Relaxed structures from a DFT study of W (Im-3m); under a constant hydrostatic tension of 2 GPa, in shear on (112) along [-1-11]

They can include metastable forms, forms that only their symmetry keeps from distorting, and reference structures, such as a clean host or a free molecule. Many lattices were held, and may come from another functional.

The crystal (W), relaxed in r2SCAN with the lattice free, under a hydrostatic tension of 2 GPa:
{"group": "Im-3m", "cell": {"a": 3.174}, "sites": [["W", "2a", 0, 0, 0]]}

The crystal (W), relaxed in r2SCAN with its shear strain held at 1.4% and its other strains free, under a hydrostatic tension of 2 GPa:
{"group": "C2/m", "cell": {"a": 3.194, "b": 4.49, "c": 2.736, "beta": 125.44}, "sites": [["W", "2a", 0, 0, 0]]}

The crystal (W), relaxed in r2SCAN with its shear strain held at 3.5% and its other strains free, under a hydrostatic tension of 2 GPa:
{"group": "C2/m", "cell": {"a": 3.225, "b": 4.495, "c": 2.719, "beta": 125.78}, "sites": [["W", "2a", 0, 0, 0]]}

The crystal (W), relaxed in r2SCAN with its shear strain held at 7% and its other strains free, under a hydrostatic tension of 2 GPa:
{"group": "C2/m", "cell": {"a": 3.282, "b": 4.502, "c": 2.697, "beta": 126.5}, "sites": [["W", "2a", 0, 0, 0]]}

The crystal (W), relaxed in r2SCAN with its shear strain held at 10.5% and its other strains free, under a hydrostatic tension of 2 GPa:
{"group": "C2/m", "cell": {"a": 3.342, "b": 4.51, "c": 2.681, "beta": 127.4}, "sites": [["W", "2a", 0, 0, 0]]}

The crystal (W), relaxed in r2SCAN with its shear strain held at 14% and its other strains free, under a hydrostatic tension of 2 GPa:
{"group": "C2/m", "cell": {"a": 3.404, "b": 4.521, "c": 2.671, "beta": 128.44}, "sites": [["W", "2a", 0, 0, 0]]}

The crystal (W), relaxed in r2SCAN with its shear strain held at 21% and its other strains free, under a hydrostatic tension of 2 GPa:
{"group": "C2/m", "cell": {"a": 3.532, "b": 4.547, "c": 2.667, "beta": 130.78}, "sites": [["W", "2a", 0, 0, 0]]}

The crystal (W), relaxed in r2SCAN with its shear strain held at 19.25% and its other strains free, under a hydrostatic tension of 2 GPa:
{"group": "C2/m", "cell": {"a": 3.499, "b": 4.542, "c": 2.667, "beta": 130.22}, "sites": [["W", "2a", 0, 0, 0]]}

The crystal (W), relaxed in r2SCAN with its shear strain held at 17.5% and its other strains free, under a hydrostatic tension of 2 GPa:
{"group": "C2/m", "cell": {"a": 3.467, "b": 4.535, "c": 2.667, "beta": 129.6}, "sites": [["W", "2a", 0, 0, 0]]}

The crystal (W), relaxed in PBEsol with the lattice free, under a hydrostatic tension of 2 GPa:
{"group": "Im-3m", "cell": {"a": 3.16}, "sites": [["W", "2a", 0, 0, 0]]}

The crystal (W), relaxed in PBEsol with its shear strain held at 1.4% and its other strains free, under a hydrostatic tension of 2 GPa:
{"group": "C2/m", "cell": {"a": 3.18, "b": 4.472, "c": 2.724, "beta": 125.44}, "sites": [["W", "2a", 0, 0, 0]]}

The crystal (W), relaxed in PBEsol with its shear strain held at 3.5% and its other strains free, under a hydrostatic tension of 2 GPa:
{"group": "C2/m", "cell": {"a": 3.212, "b": 4.475, "c": 2.707, "beta": 125.77}, "sites": [["W", "2a", 0, 0, 0]]}

The crystal (W), relaxed in PBEsol with its shear strain held at 7% and its other strains free, under a hydrostatic tension of 2 GPa:
{"group": "C2/m", "cell": {"a": 3.268, "b": 4.481, "c": 2.686, "beta": 126.51}, "sites": [["W", "2a", 0, 0, 0]]}

The crystal (W), relaxed in PBEsol with its shear strain held at 10.5% and its other strains free, under a hydrostatic tension of 2 GPa:
{"group": "C2/m", "cell": {"a": 3.329, "b": 4.487, "c": 2.671, "beta": 127.4}, "sites": [["W", "2a", 0, 0, 0]]}

The crystal (W), relaxed in PBEsol with its shear strain held at 14% and its other strains free, under a hydrostatic tension of 2 GPa:
{"group": "C2/m", "cell": {"a": 3.391, "b": 4.496, "c": 2.662, "beta": 128.43}, "sites": [["W", "2a", 0, 0, 0]]}

The crystal (W), relaxed in PBEsol with its shear strain held at 21% and its other strains free, under a hydrostatic tension of 2 GPa:
{"group": "C2/m", "cell": {"a": 3.522, "b": 4.513, "c": 2.659, "beta": 130.74}, "sites": [["W", "2a", 0, 0, 0]]}

The crystal (W), relaxed in PBEsol with its shear strain held at 19.25% and its other strains free, under a hydrostatic tension of 2 GPa:
{"group": "C2/m", "cell": {"a": 3.489, "b": 4.509, "c": 2.658, "beta": 130.14}, "sites": [["W", "2a", 0, 0, 0]]}

The crystal (W), relaxed in PBEsol with its shear strain held at 17.5% and its other strains free, under a hydrostatic tension of 2 GPa:
{"group": "C2/m", "cell": {"a": 3.456, "b": 4.504, "c": 2.658, "beta": 129.55}, "sites": [["W", "2a", 0, 0, 0]]}

The crystal (W), relaxed in RPBE with the lattice free, under a hydrostatic tension of 2 GPa:
{"group": "Im-3m", "cell": {"a": 3.203}, "sites": [["W", "2a", 0, 0, 0]]}

The crystal (W), relaxed in RPBE with its shear strain held at 1.4% and its other strains free, under a hydrostatic tension of 2 GPa:
{"group": "C2/m", "cell": {"a": 3.224, "b": 4.532, "c": 2.761, "beta": 125.44}, "sites": [["W", "2a", 0, 0, 0]]}

The crystal (W), relaxed in RPBE with its shear strain held at 3.5% and its other strains free, under a hydrostatic tension of 2 GPa:
{"group": "C2/m", "cell": {"a": 3.256, "b": 4.536, "c": 2.745, "beta": 125.79}, "sites": [["W", "2a", 0, 0, 0]]}

The crystal (W), relaxed in RPBE with its shear strain held at 7% and its other strains free, under a hydrostatic tension of 2 GPa:
{"group": "C2/m", "cell": {"a": 3.314, "b": 4.541, "c": 2.723, "beta": 126.52}, "sites": [["W", "2a", 0, 0, 0]]}

The crystal (W), relaxed in RPBE with its shear strain held at 10.5% and its other strains free, under a hydrostatic tension of 2 GPa:
{"group": "C2/m", "cell": {"a": 3.375, "b": 4.547, "c": 2.708, "beta": 127.41}, "sites": [["W", "2a", 0, 0, 0]]}

The crystal (W), relaxed in RPBE with its shear strain held at 14% and its other strains free, under a hydrostatic tension of 2 GPa:
{"group": "C2/m", "cell": {"a": 3.439, "b": 4.555, "c": 2.699, "beta": 128.44}, "sites": [["W", "2a", 0, 0, 0]]}

The crystal (W), relaxed in RPBE with its shear strain held at 21% and its other strains free, under a hydrostatic tension of 2 GPa:
{"group": "C2/m", "cell": {"a": 3.571, "b": 4.572, "c": 2.697, "beta": 130.75}, "sites": [["W", "2a", 0, 0, 0]]}

The crystal (W), relaxed in RPBE with its shear strain held at 19.25% and its other strains free, under a hydrostatic tension of 2 GPa:
{"group": "C2/m", "cell": {"a": 3.538, "b": 4.568, "c": 2.696, "beta": 130.18}, "sites": [["W", "2a", 0, 0, 0]]}

The crystal (W), relaxed in RPBE with its shear strain held at 17.5% and its other strains free, under a hydrostatic tension of 2 GPa:
{"group": "C2/m", "cell": {"a": 3.504, "b": 4.564, "c": 2.696, "beta": 129.57}, "sites": [["W", "2a", 0, 0, 0]]}
